Relaxed structures: amorphous Zr47Ti38Cu15

A learned potential made each cell by melting and quenching, and DFT then relaxed it at 0 K.

A cell of the glass, with its volume free (Cu14Ti37Zr46), relaxed in r2SCAN:
97
Lattice="12.3304 0 0 0 12.3304 0 0 0 12.3304" pbc="T T T"
Ti 8.864 2.926 0.777
Ti 0.663 1.724 0.988
Zr 7.392 7.918 1.029
Zr 5.52 3.049 1.154
Zr 4.497 9.26 1.185
Ti 1.68 4.437 1.29
Ti 5.008 6.255 1.339
Zr 12.188 6.908 1.41
Zr 9.613 5.803 1.511
Cu 7.313 1.054 1.599
Ti 1.498 9.382 1.631
Ti 2.776 11.858 1.825
Zr 10.16 0.535 1.942
Zr 10.53 9.665 1.915
Zr 7.424 10.66 2.129
Cu 5.025 0.318 2.315
Ti 3.022 2.216 2.588
Zr 11.306 3.544 2.732
Ti 7.157 5.024 2.682
Ti 0.264 11.555 2.865
Zr 2.479 7.087 3.069
Cu 8.414 2.756 3.235
Zr 4.366 4.841 3.719
Zr 6.169 7.942 3.745
Cu 1.481 4.166 3.754
Cu 7.936 0.322 3.939
Zr 9.359 7.767 3.994
Zr 5.802 2.185 4.124
Ti 11.926 6.057 4.172
Zr 3.158 9.549 4.209
Zr 0.082 8.899 4.274
Ti 5.487 11.126 4.289
Zr 0.669 1.561 4.384
Ti 10.432 11.213 4.409
Ti 3.118 0.156 4.612
Ti 7.911 10.091 5.03
Zr 10.12 1.702 5.054
Zr 9.355 4.898 5.06
Cu 6.759 5.575 5.251
Ti 3.091 2.755 5.506
Cu 7.632 2.923 5.844
Zr 2.293 5.605 5.771
Ti 0.615 11.338 5.811
Zr 12.02 3.768 6.254
Zr 4.584 7.287 6.33
Ti 10.94 6.995 6.382
Zr 8.2 0.174 6.684
Zr 5.116 0.659 6.69
Zr 5.056 4.153 6.795
Zr 8.021 7.637 6.775
Zr 10.32 10.043 6.772
Ti 3.134 10.727 6.758
Zr 1.544 8.227 6.861
Zr 5.889 9.906 7.204
Ti 1.98 0.854 7.354
Cu 9.606 2.907 7.515
Ti 7.981 4.956 7.736
Zr 11.327 0.627 7.795
Cu 0.623 5.734 7.852
Ti 7.053 2.309 8.293
Ti 1.971 3.497 8.355
Ti 10.567 5.55 8.547
Zr 0.843 10.631 8.671
Ti 3.305 5.935 8.809
Ti 5.887 7.287 8.762
Zr 8.471 10.338 8.941
Ti 10.889 8.339 8.989
Zr 3.942 11.598 9.224
Ti 11.696 3.096 9.276
Cu 9.026 0.985 9.358
Cu 0.979 7.58 9.389
Cu 6.596 12.304 9.353
Zr 4.224 2.082 9.503
Zr 5.872 4.511 9.584
Zr 3.438 8.756 9.573
Ti 8.42 7.071 9.752
Cu 10.772 11.25 9.927
Ti 1.155 0.835 10.046
Zr 9.131 3.75 10.279
Ti 0.925 5.341 10.355
Zr 6.435 9.47 10.819
Ti 6.838 2.204 11.116
Ti 10.852 6.574 11.146
Cu 1.249 2.987 11.152
Ti 10.813 1.499 11.274
Ti 5.049 7.06 11.274
Zr 0.291 9.098 11.344
Zr 3.607 4.337 11.492
Zr 9.58 9.107 11.566
Ti 2.675 10.917 11.666
Zr 8.479 11.995 11.715
Zr 7.305 5.243 12.041
Zr 2.355 7.103 12.134
Zr 5.463 12.092 12.098
Ti 3.168 1.4 12.184
Ti 11.428 4.036 12.208
Zr 12.117 11.601 12.283

A cell of the glass, with its volume free (Cu16Ti39Zr48), relaxed in r2SCAN:
103
Lattice="12.5604 0 0 0 12.5604 0 0 0 12.5604" pbc="T T T"
Ti 5.278 8.498 0.033
Ti 3.155 6.655 0.14
Zr 7.371 10.499 0.149
Zr 0.678 5.134 0.419
Zr 10.31 6.124 0.525
Cu 2.268 11.835 0.489
Zr 8.048 1.158 1.006
Ti 7.579 7.254 1.003
Zr 10.328 3.336 1.108
Cu 5.111 1.942 1.246
Zr 9.811 8.884 1.344
Zr 7.295 4.363 1.412
Ti 4.326 10.524 1.366
Ti 12.345 10.828 1.383
Cu 2.624 2.436 1.608
Ti 0.233 7.885 1.717
Ti 11.063 0.863 1.802
Cu 4.638 4.279 1.778
Ti 5.131 6.753 2.064
Ti 2.876 8.341 2.245
Cu 1.083 0.427 2.333
Ti 6.102 12.11 2.385
Ti 3.566 0.335 2.653
Zr 9.202 11.28 2.772
Zr 2.358 5.523 2.868
Ti 0.506 2.847 2.96
Zr 6.565 9.283 2.981
Ti 6.429 2.337 3.359
Zr 11.646 5.693 3.405
Cu 9.243 1.532 3.583
Zr 8.687 7.246 3.74
Zr 1.492 10.437 3.687
Zr 8.993 4.227 3.803
Ti 11.502 9.019 3.923
Cu 4.306 10.774 3.939
Ti 11.611 0.054 4.049
Zr 3.587 3.061 4.04
Zr 6.151 5.258 4.344
Cu 11.21 2.623 4.482
Ti 7.496 0.09 4.623
Ti 1.138 7.361 4.557
Zr 4.195 8.067 4.839
Zr 1.784 0.834 5.099
Zr 4.782 0.582 5.532
Cu 3.453 5.549 5.465
Zr 9.169 9.865 5.535
Zr 1.017 4.245 5.57
Cu 6.889 7.814 5.592
Zr 7.932 2.671 6.035
Zr 10.699 7.155 6.075
Zr 6.12 10.414 6.107
Ti 3.027 10.513 6.123
Ti 9.697 0.333 6.206
Zr 11.973 11.053 6.188
Ti 10.645 4.187 6.38
Ti 0.746 8.864 6.429
Ti 8.175 5.506 6.468
Zr 5.033 3.505 6.698
Ti 12.098 1.512 6.775
Cu 2.743 7.484 7.025
Ti 7.152 0.256 7.386
Zr 5.39 6.395 7.544
Zr 2.459 2.376 7.831
Cu 2.739 5.078 7.754
Cu 8.929 10.987 7.948
Zr 0.401 6.508 8.009
Zr 8.029 8.277 8.008
Ti 4.376 9.056 8.127
Ti 4.294 11.742 8.131
Cu 12.441 3.859 8.187
Zr 1.424 12.172 8.16
Zr 9.935 2.489 8.592
Zr 11.039 9.039 8.638
Ti 7.287 3.514 8.779
Zr 10.041 5.914 8.875
Ti 10.886 12.347 8.91
Zr 5.286 1.459 9.16
Zr 1.423 9.452 9.207
Cu 7.427 5.927 9.405
Zr 4.67 4.318 9.545
Zr 6.672 10.621 9.597
Ti 0.131 1.74 9.717
Zr 3.094 7.015 9.919
Ti 1.425 4.514 10.125
Ti 5.941 7.894 10.068
Zr 8.043 0.555 10.264
Cu 9.382 10.498 10.355
Zr 2.787 0.782 10.82
Zr 3.852 10.363 10.774
Ti 11.403 4.192 10.936
Zr 0.082 7.106 10.887
Zr 8.79 7.896 11.035
Zr 0.158 11.74 11.176
Ti 10.327 1.692 11.303
Ti 8.699 4.255 11.283
Ti 6.361 2.706 11.57
Zr 5.95 5.649 11.821
Ti 11.494 9.32 11.79
Zr 3.481 3.621 12.046
Ti 5.434 0.025 12.14
Ti 1.731 9.248 12.355
Zr 0.459 1.99 12.547
Ti 10.026 11.73 12.458

A cell of the glass, with its volume free (Cu14Ti37Zr46), relaxed in r2SCAN:
97
Lattice="12.3273 0 0 0 12.3273 0 0 0 12.3273" pbc="T T T"
Zr 7.048 8.405 0.011
Ti 8.416 11.254 0.014
Zr 5.901 0.228 0.127
Cu 4.204 4.563 0.17
Ti 9.934 8.642 0.227
Cu 8.706 1.451 0.733
Ti 3.246 12.042 0.853
Cu 9.024 3.951 1.19
Cu 6.511 5.34 1.219
Zr 11.201 5.782 1.216
Zr 2.24 9.312 1.215
Cu 4.904 2.297 1.461
Zr 11.435 2.472 1.582
Zr 4.641 7.393 1.561
Cu 0.684 12.087 1.56
Ti 5.437 10.26 1.82
Ti 11.983 8.732 1.968
Zr 8.541 6.661 2.145
Cu 8.181 9.707 2.12
Zr 10.555 11.389 2.064
Zr 2.375 2.221 2.256
Zr 1.747 6.146 2.261
Ti 7.59 12.202 2.528
Ti 7.032 2.982 2.584
Ti 4.329 4.672 2.61
Cu 9.387 1.745 3.101
Ti 4.974 0.308 3.258
Ti 6.666 8.121 3.585
Zr 2.218 11.465 3.63
Zr 9.565 4.356 3.926
Cu 4.818 2.654 3.973
Ti 1.475 8.484 4.045
Zr 9.809 8.855 3.969
Zr 12.24 0.978 4.097
Zr 0.374 3.818 4.06
Ti 11.535 6.546 4.104
Ti 3.877 7.096 4.311
Cu 9.571 12.08 4.442
Zr 6.311 5.265 4.512
Zr 4.507 9.896 4.52
Cu 3.147 4.308 4.723
Ti 7.266 1.464 4.888
Zr 11.886 10.451 4.961
Zr 7.462 10.668 5.048
Ti 2.669 1.669 5.249
Ti 1.535 6.155 5.416
Ti 10.029 2.108 5.741
Zr 8.613 6.717 5.688
Ti 8.016 3.856 6.309
Zr 4.943 0.008 6.359
Zr 5.166 3.087 6.516
Zr 6.12 8.258 6.529
Zr 10.947 4.784 6.662
Zr 2.72 8.528 6.658
Zr 11.918 7.774 6.79
Zr 1.942 11.418 6.766
Ti 0.239 1.307 7.021
Ti 3.897 5.718 6.972
Zr 1.474 3.862 7.058
Zr 10.114 11.917 7.076
Ti 9.228 9.109 7.287
Ti 7.569 1.345 7.474
Ti 7.128 10.762 7.943
Ti 6.512 5.672 8.052
Zr 3.044 1.742 8.279
Cu 9.254 6.432 8.272
Ti 4.448 10.218 8.374
Ti 10.525 2.27 8.462
Zr 12.121 10.098 8.512
Zr 1.53 6.269 8.874
Zr 8.485 3.982 9.247
Zr 4.661 7.521 9.23
Ti 5.89 2.854 9.271
Ti 5.407 0.211 9.417
Ti 7.561 8.144 9.415
Ti 11.949 0.387 9.642
Ti 0.825 2.959 9.632
Ti 3.754 4.597 9.584
Ti 10.752 7.948 9.7
Zr 9.538 10.533 9.824
Zr 11.401 5.285 9.876
Zr 2.083 8.899 9.854
Zr 8.322 1.003 10.16
Zr 2.477 11.812 10.177
Cu 6.784 10.608 10.481
Ti 5.986 5.861 10.955
Zr 3.718 2.157 11.328
Zr 10.605 3.016 11.295
Zr 8.844 6.044 11.446
Ti 2.98 6.576 11.515
Zr 4.483 9.676 11.472
Zr 12.186 10.475 11.656
Ti 0.303 7.59 11.806
Cu 10.609 0.362 11.916
Ti 1.023 1.291 11.935
Zr 6.912 3.212 11.906
Zr 1.314 4.152 12.234

A cell of the glass, with its volume free (Cu16Ti39Zr48), relaxed in r2SCAN:
103
Lattice="12.55 0 0 0 12.55 0 0 0 12.55" pbc="T T T"
Cu 9.486 0.674 0.018
Zr 10.526 8.928 0.017
Zr 2.436 8.595 0.423
Zr 8.007 10.776 0.428
Ti 6.996 1.262 0.551
Zr 9.514 3.241 1.022
Zr 3.147 3.771 1.016
Zr 6.518 4.097 0.956
Zr 4.7 6.558 1.083
Ti 11.335 11.546 1.12
Zr 7.603 7.797 1.419
Ti 4.313 1.272 1.649
Ti 5.195 9.441 1.62
Zr 2.817 11.312 1.639
Zr 1.155 1.279 1.808
Ti 12.203 3.867 1.85
Zr 10.13 6.32 1.897
Zr 1.522 6.193 2.254
Cu 8.817 0.039 2.393
Ti 10.986 1.334 2.389
Zr 0.008 8.764 2.361
Zr 6.024 11.973 2.745
Zr 9.94 10.064 3.086
Ti 5.047 3.272 3.321
Ti 7.58 2.046 3.395
Zr 2.986 8.696 3.426
Cu 7.351 9.688 3.421
Zr 7.391 5.281 3.458
Ti 4.172 5.919 3.747
Cu 5.878 7.759 3.686
Zr 0.545 11.646 3.799
Ti 1.572 4.118 3.983
Ti 11.769 5.91 4.004
Ti 2.729 1.768 4.122
Zr 10.075 3.483 4.066
Cu 3.482 11.918 4.119
Cu 4.995 10.097 4.4
Zr 9.177 7.488 4.583
Ti 12.526 1.981 4.763
Zr 10.409 0.035 4.91
Ti 5.312 1.19 5.056
Zr 1.7 6.631 5.331
Zr 7.587 11.822 5.262
Zr 12.081 9.126 5.495
Ti 4.034 4.411 5.726
Cu 6.42 6.164 5.69
Ti 6.606 3.398 5.784
Ti 6.639 9.057 5.83
Cu 8.494 1.795 5.995
Zr 2.368 10.212 5.965
Cu 2.603 0.398 6.2
Ti 9.371 9.819 6.204
Zr 4.251 7.573 6.45
Zr 12.193 4.634 6.517
Zr 8.984 4.776 6.454
Ti 1.713 2.864 6.641
Ti 4.949 11.502 6.765
Zr 0.003 12.221 6.859
Ti 10.674 2.162 7.115
Zr 10.856 7.058 7.368
Zr 8.032 7.414 7.516
Ti 6.797 0.768 7.578
Zr 4.357 2.307 7.631
Ti 2.838 5.311 7.87
Zr 1.201 7.919 7.912
Ti 7.325 10.534 8.042
Ti 9.549 12.393 8.068
Zr 5.802 4.859 8.202
Cu 3.994 9.736 8.274
Ti 8.072 2.807 8.626
Cu 10.655 4.255 8.717
Zr 11.041 9.735 8.652
Ti 1.332 10.411 8.853
Zr 2.465 0.314 8.953
Ti 5.841 8.028 8.952
Zr 0.334 2.538 9.203
Cu 12.042 0.006 9.396
Cu 5.056 12.32 9.357
Ti 8.568 5.465 9.493
Zr 0.567 5.549 9.684
Zr 3.263 7.307 10.092
Ti 10.056 1.747 10.158
Zr 3.171 3.836 10.156
Zr 8.423 8.752 10.343
Cu 6.152 10.401 10.281
Zr 7.657 0.1 10.383
Ti 10.737 6.97 10.404
Ti 0.43 8.528 10.723
Zr 5.479 2.274 10.758
Zr 3.45 10.355 10.783
Ti 10.33 11.4 10.909
Zr 5.903 5.755 10.96
Ti 10.815 4.291 11.228
Ti 8.026 3.389 11.284
Zr 0.783 11.35 11.633
Zr 2.836 1.207 11.776
Ti 5.727 8.498 11.76
Zr 12.147 1.598 12.031
Cu 0.929 3.855 11.951
Ti 8.692 6.073 12.038
Cu 2.3 5.919 12.085
Ti 5.279 11.824 12.43
Ti 12.329 6.312 12.526

A cell of the glass, with its volume free (Cu14Ti37Zr46), relaxed in r2SCAN:
97
Lattice="12.3415 0 0 0 12.3415 0 0 0 12.3415" pbc="T T T"
Ti 10.244 7.285 0.031
Zr 2.392 7.976 0.118
Ti 1.285 11.066 0.08
Cu 6.341 1.202 0.242
Ti 8.921 5.017 0.181
Zr 5.192 5.654 0.224
Cu 3.455 0.57 0.295
Zr 0.773 1.517 0.293
Zr 10.703 11.681 0.309
Ti 6.627 10.235 0.508
Ti 3.866 10.382 0.533
Zr 9.459 2.198 0.638
Ti 7.512 7.505 0.722
Ti 6.853 3.514 1.019
Ti 11.55 4.34 1.067
Zr 2.062 4.939 1.268
Ti 11.559 9.321 1.609
Cu 7.999 12.321 1.568
Ti 0.196 6.904 1.999
Zr 5.067 8.23 2.04
Zr 4.294 2.754 2.082
Ti 5.33 12.168 2.126
Zr 8.779 9.899 2.245
Ti 1.98 9.741 2.548
Ti 0.155 11.8 2.637
Ti 2.562 0.254 2.679
Cu 1.504 2.666 2.676
Cu 4.229 5.553 2.808
Ti 6.877 5.751 2.754
Ti 11.489 2.28 2.898
Zr 9.841 7.143 2.954
Zr 9.385 4.194 3.062
Zr 7.432 1.92 3.368
Zr 9.954 0.129 3.579
Zr 2.383 7.143 4.022
Zr 4.482 10.141 4.138
Zr 7.321 8.178 4.234
Ti 5.625 3.915 4.338
Zr 12.161 4.948 4.277
Zr 12.175 8.744 4.406
Ti 7.129 11.569 4.357
Zr 2.773 3.948 4.629
Zr 4.568 1.123 4.684
Ti 2.09 11.185 5.02
Zr 0.832 1.409 5.176
Zr 5.051 6.86 5.271
Zr 9.408 9.832 5.287
Cu 11.846 11.31 5.317
Ti 7.67 5.032 5.446
Zr 10.247 2.749 5.815
Cu 8.91 0.271 6.01
Zr 10.037 6.697 6.042
Zr 7.054 2.093 6.457
Zr 6.245 9.761 6.491
Cu 0.962 4.032 6.643
Zr 2.779 8.891 6.759
Ti 0.264 6.688 6.851
Ti 3.081 2.166 6.99
Ti 2.769 5.925 7.027
Zr 5.232 4.394 7.203
Zr 4.382 11.764 7.327
Zr 7.506 7.4 7.403
Zr 11.926 9.396 7.543
Ti 1.46 11.878 7.485
Ti 10.976 12.184 7.485
Cu 11.024 4.628 7.598
Cu 9.189 9.375 7.842
Zr 8.311 4.567 8.155
Zr 0.122 2.197 8.343
Zr 7.683 11.79 8.303
Ti 9.377 1.861 8.482
Zr 4.723 7.122 8.798
Zr 5.418 1.729 8.899
Ti 2.81 3.64 8.928
Cu 5.157 9.691 8.883
Cu 0.643 5.135 9.014
Zr 10.435 7.207 9.276
Zr 1.499 7.689 9.276
Ti 10.105 10.728 9.762
Ti 0.261 11.25 9.752
Cu 5.456 4.523 9.865
Ti 2.837 10.093 9.869
Zr 2.547 0.714 9.972
Zr 7.543 9.318 10.079
Zr 10.603 4.088 10.297
Zr 7.433 6.29 10.434
Ti 10.857 1.03 10.507
Zr 7.623 2.91 10.583
Ti 3.103 5.633 10.724
Zr 5.315 11.704 10.765
Ti 1.218 3.624 11.019
Ti 12.06 8.935 11.201
Ti 8.178 12.24 11.172
Ti 5.102 8.437 11.443
Zr 4.188 2.804 11.476
Ti 0.228 6.126 11.551
Cu 9.317 9.486 11.961

A cell of the glass, with its volume free (Cu16Ti39Zr48), relaxed in r2SCAN:
103
Lattice="12.5614 0 0 0 12.5614 0 0 0 12.5614" pbc="T T T"
Ti 7.56 7.809 0.018
Cu 9.82 9.519 0.117
Zr 2.651 10.698 0.084
Ti 1.268 2.963 0.29
Ti 12.071 8.458 0.478
Ti 5.348 9.567 0.505
Ti 9.921 12.045 0.69
Ti 11.383 3.966 0.771
Ti 2.335 7.938 0.917
Cu 9.495 2.134 1.042
Zr 5.592 12.517 0.962
Zr 8.063 5.028 1.319
Ti 2.744 5.241 1.499
Ti 0.072 11.209 1.46
Cu 7.086 2.527 1.609
Zr 4.505 2.946 1.674
Zr 2.256 0.771 1.962
Ti 11.871 1.362 1.993
Ti 0.356 6.499 1.997
Ti 9.419 7.662 2.157
Zr 7.821 10.355 2.177
Ti 5.327 5.592 2.515
Cu 10.633 5.504 2.63
Ti 4.373 8.288 2.738
Cu 11.002 9.456 2.674
Ti 6.983 7.682 2.803
Ti 3.563 10.931 2.803
Zr 8.071 0.7 3.201
Zr 0.61 3.876 3.178
Zr 1.126 9.17 3.357
Zr 9.863 3.236 3.542
Zr 10.447 11.72 3.707
Ti 2.54 6.608 3.768
Zr 5.097 0.79 3.992
Zr 6.826 3.433 4.198
Ti 11.259 7.299 4.27
Zr 3.834 4.061 4.395
Ti 0.613 11.891 4.376
Ti 2.23 1.701 4.548
Zr 5.782 10.344 4.545
Zr 8.509 5.995 4.568
Ti 8.866 8.976 4.73
Ti 11.898 1.791 4.933
Zr 5.479 6.899 5.138
Ti 3.294 8.928 5.233
Cu 11.501 9.677 5.263
Ti 3.105 11.718 5.338
Cu 9.42 1.192 5.575
Ti 8.105 11.431 5.921
Zr 11.177 4.9 5.992
Zr 1.038 7.124 5.976
Zr 1.377 3.849 6.184
Zr 6.809 1.375 6.529
Ti 11.225 12.123 6.526
Ti 8.938 3.492 6.564
Zr 3.947 2.163 6.751
Ti 0.973 10.219 6.786
Zr 1.251 0.68 6.956
Zr 6.991 8.811 7.047
Zr 6.132 4.434 7.12
Zr 3.47 5.975 7.178
Zr 11.024 7.715 7.262
Zr 4.827 11.767 7.427
Zr 8.355 6.285 7.625
Ti 9.583 10.141 7.55
Ti 11.356 2.44 7.905
Zr 4.123 9.09 7.991
Zr 9.136 0.598 8.495
Zr 0.683 5.39 8.672
Zr 1.577 8.117 8.79
Ti 7.182 11.099 8.768
Ti 11.847 9.892 9.005
Cu 3.177 0.916 9.091
Zr 10.315 5.036 9.117
Ti 5.526 6.523 9.085
Ti 12.125 0.062 9.153
Zr 7.885 3.327 9.299
Zr 4.038 3.853 9.325
Zr 5.823 1.181 9.488
Zr 2.073 11.118 9.466
Zr 1.164 2.546 9.711
Zr 9.216 8.492 9.999
Cu 3.147 6.376 10.056
Cu 11.812 7.479 10.147
Ti 6.216 8.766 10.192
Cu 9.794 11.374 10.374
Ti 7.725 5.91 10.582
Ti 4.825 11.241 10.625
Cu 3.607 8.765 10.842
Cu 11.864 4.064 10.877
Zr 10.851 1.589 11.122
Cu 1.142 8.934 11.216
Ti 12.099 10.924 11.367
Cu 9.198 3.799 11.647
Zr 7.849 1.18 11.699
Zr 3.599 1.479 11.673
Zr 5.99 3.738 11.727
Cu 3.183 4.318 11.706
Zr 0.985 6.022 11.746
Zr 7.509 10.753 11.678
Ti 0.914 0.453 11.912
Zr 10.261 6.29 12.141
Zr 4.836 6.652 12.274
